Relaxed structures: P63mc ZnO(10-10) on Pca21 ZrO2(100)

3 cells of ZnO(10-10) on 2 of ZrO2(100), with [0001] along [001]; the film is strained by +4.5% and −2.2% in the plane and −1.7% along its normal. The learned potential PET-MAD placed the film on the substrate, for up to three pairs of terminations. DFT then relaxed up to 6 Å on each side of the interface, with the rest of the substrate held and the rest of the film rigid, and the same atoms of each slab alone.

The interface (104 O, 48 Zn and 28 Zr atoms), relaxed in r2SCAN+rVV10:
180
Lattice="0 5.0854 0 -10.1283 0 0 0 0 53.76" pbc="T T F"
O -10.102 3.837 7.104
O -5.038 3.837 7.104
O -7.619 1.144 7.286
O -2.555 1.144 7.286
Zr -8.912 2.555 8.053
Zr -3.848 2.555 8.053
Zr -6.298 5.036 8.209
Zr -1.234 5.036 8.209
O -7.389 3.485 8.908
O -2.325 3.485 8.908
O -10.031 1.267 9.165
O -4.967 1.267 9.165
O -10.017 3.8 9.702
O -4.953 3.8 9.702
O -7.363 0.863 10.031
O -2.299 0.863 10.031
Zr -6.277 2.543 10.65
Zr -1.213 2.543 10.65
Zr -8.939 5.065 10.938
Zr -3.875 5.065 10.938
O -7.923 3.311 11.533
O -2.859 3.311 11.533
O -5.242 1.264 11.952
O -0.178 1.264 11.952
O -5.248 3.803 12.273
O -0.184 3.803 12.273
O -7.954 0.709 12.744
O -2.889 0.709 12.744
Zr -8.949 2.551 13.28
Zr -3.885 2.551 13.28
Zr -6.244 0.008 13.604
Zr -1.179 0.008 13.604
O -7.239 3.252 14.14
O -2.175 3.252 14.14
O -9.934 1.272 14.668
O -4.869 1.272 14.668
O -9.934 3.814 14.852
O -4.869 3.814 14.852
O -7.239 0.709 15.38
O -2.175 0.709 15.38
Zr -6.244 2.551 15.916
Zr -1.179 2.551 15.916
Zr -8.949 0.008 16.24
Zr -3.885 0.008 16.24
O -7.954 3.252 16.776
O -2.889 3.252 16.776
O -5.259 1.272 17.304
O -0.195 1.272 17.304
O -5.259 3.814 17.488
O -0.195 3.814 17.488
O -7.954 0.709 18.016
O -2.889 0.709 18.016
Zr -8.949 2.551 18.552
Zr -3.885 2.551 18.552
Zr -6.244 0.008 18.876
Zr -1.179 0.008 18.876
O -7.239 3.252 19.412
O -2.175 3.252 19.412
O -9.939 1.254 19.884
O -4.895 1.271 19.86
O -9.95 3.806 20.219
O -4.885 3.843 20.244
O -7.239 0.717 20.676
O -2.214 0.779 20.651
Zr -6.255 2.513 21.158
Zr -1.191 2.512 21.22
Zr -8.897 5.031 21.549
Zr -3.873 0.062 21.584
O -7.876 3.26 22.08
O -2.779 3.418 22.083
O -0.03 1.282 22.448
O -5.022 1.541 22.398
O -0.062 3.886 23.047
O -5.124 4.151 23.262
O -2.704 0.892 23.36
O -7.76 0.676 23.455
Zr -8.83 2.417 23.801
Zr -3.823 2.613 23.821
Zr -1.174 0.029 24.288
Zr -6.3 0.039 24.719
O -2.378 3.519 24.837
O -7.39 3.228 24.884
O -0.151 1.7 25.02
O -5.072 1.692 25.116
O -7.58 0.075 26.512
Zn -1.083 2.792 26.463
O -0.975 4.819 26.469
O -4.63 4.633 26.568
Zn -4.508 2.707 26.779
Zn -7.733 3.062 26.808
Zn -2.82 0.147 27.271
Zn -9.435 0.463 27.3
O -2.728 2.144 27.414
O -9.447 2.442 27.479
Zn -6.033 0.376 27.703
O -6.17 2.341 27.718
O -2.703 4.809 29.245
O -9.464 4.931 29.245
Zn -2.683 2.818 29.285
Zn -9.496 2.942 29.354
O -6.086 4.877 29.534
Zn -6.088 2.908 29.564
Zn -4.311 0.326 30.229
Zn -1.029 0.326 30.169
Zn -7.845 0.375 30.235
O -7.836 2.347 30.246
O -4.343 2.305 30.229
O -1.028 2.314 30.214
Zn -7.771 2.898 32.102
Zn -4.395 2.898 32.102
Zn -1.018 2.898 32.102
O -7.771 4.879 32.117
O -4.395 4.879 32.117
O -1.019 4.879 32.117
Zn -9.459 0.356 32.977
Zn -6.083 0.356 32.977
Zn -2.707 0.356 32.977
O -9.459 2.337 32.962
O -6.083 2.337 32.962
O -2.707 2.337 32.962
Zn -9.459 2.898 34.854
Zn -6.083 2.898 34.854
Zn -2.707 2.898 34.854
O -9.459 4.879 34.87
O -6.083 4.879 34.87
O -2.707 4.879 34.87
Zn -7.771 0.356 35.729
Zn -4.395 0.356 35.729
Zn -1.019 0.356 35.729
O -7.771 2.337 35.714
O -4.395 2.337 35.714
O -1.018 2.337 35.714
Zn -7.771 2.898 37.607
Zn -4.395 2.898 37.607
Zn -1.018 2.898 37.607
O -7.771 4.879 37.622
O -4.395 4.879 37.622
O -1.019 4.879 37.622
Zn -9.459 0.356 38.481
Zn -6.083 0.356 38.481
Zn -2.707 0.356 38.481
O -9.459 2.337 38.466
O -6.083 2.337 38.466
O -2.707 2.337 38.466
Zn -9.459 2.898 40.359
Zn -6.083 2.898 40.359
Zn -2.707 2.898 40.359
O -9.459 4.879 40.374
O -6.083 4.879 40.374
O -2.707 4.879 40.374
Zn -7.771 0.356 41.233
Zn -4.395 0.356 41.233
Zn -1.019 0.356 41.233
O -7.771 2.337 41.218
O -4.395 2.337 41.218
O -1.018 2.337 41.218
Zn -7.772 2.879 43.128
Zn -4.396 2.879 43.128
Zn -1.02 2.879 43.128
O -7.772 4.867 43.119
O -4.396 4.867 43.119
O -1.02 4.867 43.119
Zn -9.46 0.364 43.92
Zn -6.084 0.364 43.92
Zn -2.708 0.364 43.92
O -9.46 2.333 43.963
O -6.083 2.333 43.963
O -2.707 2.333 43.963
Zn -9.462 2.889 45.942
Zn -6.086 2.889 45.942
Zn -2.71 2.889 45.942
O -9.465 4.866 45.851
O -6.089 4.866 45.851
O -2.713 4.866 45.851
Zn -7.777 0.504 46.39
Zn -4.401 0.504 46.39
Zn -1.024 0.504 46.39
O -7.774 2.342 46.656
O -4.398 2.342 46.656
O -1.022 2.342 46.656

The strained slab of P63mc ZnO(10-10) alone (48 O and 48 Zn atoms), relaxed in r2SCAN+rVV10:
96
Lattice="0 5.0854 0 -10.1283 0 0 0 0 33.6" pbc="T T F"
O -7.753 4.886 6.814
O -4.377 4.887 6.814
O -1.001 4.887 6.815
Zn -7.753 3.047 7.076
Zn -4.377 3.047 7.076
Zn -1 3.048 7.076
Zn -9.441 0.347 7.526
Zn -6.065 0.347 7.526
Zn -2.689 0.347 7.526
O -9.44 2.325 7.613
O -6.065 2.324 7.613
O -2.689 2.325 7.612
Zn -9.44 2.904 9.546
Zn -6.065 2.904 9.546
Zn -2.689 2.905 9.546
O -9.44 4.873 9.503
O -6.063 4.873 9.503
O -2.687 4.874 9.503
Zn -7.752 0.333 10.338
Zn -4.376 0.333 10.339
Zn -1 0.333 10.338
O -7.752 2.322 10.346
O -4.376 2.321 10.345
O -1 2.322 10.345
Zn -7.752 2.892 12.232
Zn -4.375 2.892 12.232
Zn -0.999 2.892 12.232
O -7.752 4.872 12.247
O -4.375 4.872 12.247
O -0.999 4.872 12.247
Zn -9.44 0.349 13.107
Zn -6.064 0.349 13.107
Zn -2.687 0.349 13.107
O -9.44 2.33 13.091
O -6.064 2.33 13.091
O -2.687 2.33 13.091
Zn -9.44 2.892 14.984
Zn -6.063 2.892 14.984
Zn -2.687 2.892 14.984
O -9.44 4.872 14.999
O -6.064 4.872 14.999
O -2.687 4.872 14.999
O -7.752 2.33 15.844
O -4.375 2.33 15.844
O -0.999 2.33 15.844
Zn -7.752 0.349 15.859
Zn -4.375 0.349 15.859
Zn -0.999 0.349 15.859
Zn -7.752 2.892 17.736
Zn -4.375 2.892 17.736
Zn -0.999 2.892 17.736
O -7.752 4.872 17.752
O -4.375 4.872 17.752
O -0.999 4.872 17.752
Zn -9.44 0.349 18.611
Zn -6.064 0.349 18.611
Zn -2.687 0.349 18.611
O -9.44 2.33 18.596
O -6.064 2.33 18.596
O -2.687 2.33 18.596
Zn -9.44 2.892 20.489
Zn -6.063 2.892 20.489
Zn -2.687 2.892 20.489
O -9.44 4.872 20.504
O -6.064 4.872 20.504
O -2.687 4.872 20.504
O -7.752 2.33 21.348
O -4.375 2.33 21.348
O -0.999 2.33 21.348
Zn -7.752 0.349 21.363
Zn -4.375 0.349 21.363
Zn -0.999 0.349 21.363
O -7.753 4.861 23.248
O -4.377 4.861 23.248
O -1 4.861 23.248
Zn -7.752 2.872 23.258
Zn -4.376 2.872 23.258
Zn -1 2.872 23.258
Zn -9.441 0.357 24.05
Zn -6.065 0.357 24.05
Zn -2.689 0.357 24.05
O -9.44 2.326 24.092
O -6.064 2.326 24.092
O -2.688 2.326 24.092
O -9.445 4.859 25.981
O -6.069 4.859 25.981
O -2.693 4.859 25.981
Zn -9.443 2.882 26.072
Zn -6.066 2.882 26.072
Zn -2.69 2.882 26.072
Zn -7.757 0.497 26.52
Zn -4.381 0.497 26.52
Zn -1.005 0.497 26.52
O -7.755 2.336 26.786
O -4.379 2.336 26.786
O -1.003 2.336 26.786
